Relaxed structures: Fm-3m PrN(100) on P63mc AlN(11-20)

2 cells of PrN(100) on 1 of AlN(11-20), with [010] along [0001]; the film is strained by +3.3% and −4.4% in the plane and +0.8% along its normal. The learned potential PET-MAD placed the film on the substrate, for up to three pairs of terminations. DFT then relaxed up to 6 Å on each side of the interface, with the rest of the substrate held and the rest of the film rigid, and the same atoms of each slab alone.

The interface (24 Al, 42 N and 18 Pr atoms), relaxed in r2SCAN+rVV10:
84
Lattice="4.9718 0 0 0 5.3721 0 0 0 53.76" pbc="T T F"
N 3.107 0.896 6.816
N 0.623 4.478 6.817
Al 4.869 0.734 6.987
Al 2.385 4.64 6.984
N 0.591 1.79 8.336
Al 2.488 1.804 8.299
Al 0.001 3.568 8.298
N 3.077 3.582 8.335
N 3.063 0.905 9.892
Al 4.963 0.891 9.911
N 0.577 4.468 9.891
Al 2.478 4.482 9.91
N 0.582 1.79 11.444
Al 2.478 1.794 11.446
N 3.068 3.582 11.443
Al 4.963 3.579 11.446
N 3.066 0.895 12.993
Al 4.963 0.895 12.993
N 0.58 4.477 12.993
Al 2.478 4.477 12.993
N 0.58 1.791 14.543
Al 2.478 1.791 14.543
N 3.066 3.581 14.543
Al 4.963 3.581 14.543
N 3.066 0.895 16.094
Al 4.963 0.895 16.094
N 0.58 4.477 16.094
Al 2.478 4.477 16.094
N 0.58 1.791 17.645
Al 2.478 1.791 17.645
N 3.066 3.581 17.645
Al 4.963 3.581 17.645
N 3.066 0.895 19.203
Al 4.963 0.897 19.194
N 0.58 4.478 19.203
Al 2.477 4.476 19.193
N 0.581 1.796 20.736
N 3.067 3.577 20.733
Al 2.478 1.787 20.762
Al 4.964 3.586 20.761
N 3.077 0.866 22.327
Al 4.967 0.912 22.291
N 0.592 4.505 22.325
Al 2.481 4.459 22.287
N 3.105 3.515 23.74
N 0.617 1.855 23.752
Al 2.471 1.772 23.859
Al 4.957 3.599 23.857
N 2.694 1.278 25.842
N 0.21 4.12 25.815
Pr 0.165 1.223 25.943
Pr 2.647 4.081 25.948
Pr 2.683 1.284 28.558
N 0.218 1.529 28.592
Pr 0.195 3.942 28.555
N 2.707 4.173 28.596
Pr 0.207 1.342 31.154
N 2.693 1.342 31.154
N 0.207 4.028 31.154
Pr 2.693 4.028 31.154
N 0.207 1.342 33.775
Pr 2.693 1.342 33.775
Pr 0.207 4.028 33.775
N 2.693 4.028 33.775
Pr 0.207 1.342 36.396
N 2.693 1.342 36.396
N 0.207 4.028 36.396
Pr 2.693 4.028 36.396
N 0.207 1.342 39.017
Pr 2.693 1.342 39.017
Pr 0.207 4.028 39.017
N 2.693 4.028 39.017
Pr 0.207 1.342 41.638
N 2.693 1.342 41.638
N 0.207 4.028 41.638
Pr 2.693 4.028 41.638
Pr 2.69 1.29 44.283
Pr 0.205 3.976 44.283
N 0.208 1.398 44.371
N 2.694 4.084 44.371
N 2.692 1.533 46.76
N 0.206 4.219 46.76
Pr 0.207 1.279 46.884
Pr 2.693 3.965 46.884

The strained slab of Fm-3m PrN(100) alone (18 N and 18 Pr atoms), relaxed in r2SCAN+rVV10:
36
Lattice="4.9718 0 0 0 5.3721 0 0 0 34.56" pbc="T T F"
Pr 0.227 1.455 6.861
Pr 2.713 4.141 6.861
N 2.713 1.181 6.977
N 0.227 3.867 6.977
Pr 2.712 1.308 9.418
N 0.227 1.464 9.354
Pr 0.227 3.994 9.418
N 2.712 4.15 9.354
Pr 0.227 1.353 12.043
N 2.712 1.353 12.043
N 0.227 4.039 12.043
Pr 2.712 4.039 12.043
N 0.227 1.353 14.663
Pr 2.712 1.353 14.663
Pr 0.227 4.039 14.663
N 2.712 4.039 14.663
Pr 0.227 1.353 17.284
N 2.712 1.353 17.284
N 0.227 4.039 17.284
Pr 2.712 4.039 17.284
N 0.227 1.353 19.905
Pr 2.712 1.353 19.905
Pr 0.227 4.039 19.905
N 2.712 4.039 19.905
Pr 0.227 1.353 22.526
N 2.712 1.353 22.526
N 0.227 4.039 22.526
Pr 2.712 4.039 22.526
Pr 2.71 1.301 25.172
Pr 0.224 3.987 25.172
N 0.228 1.409 25.26
N 2.714 4.095 25.26
N 2.712 1.544 27.648
N 0.226 4.23 27.648
Pr 0.227 1.29 27.772
Pr 2.713 3.976 27.772
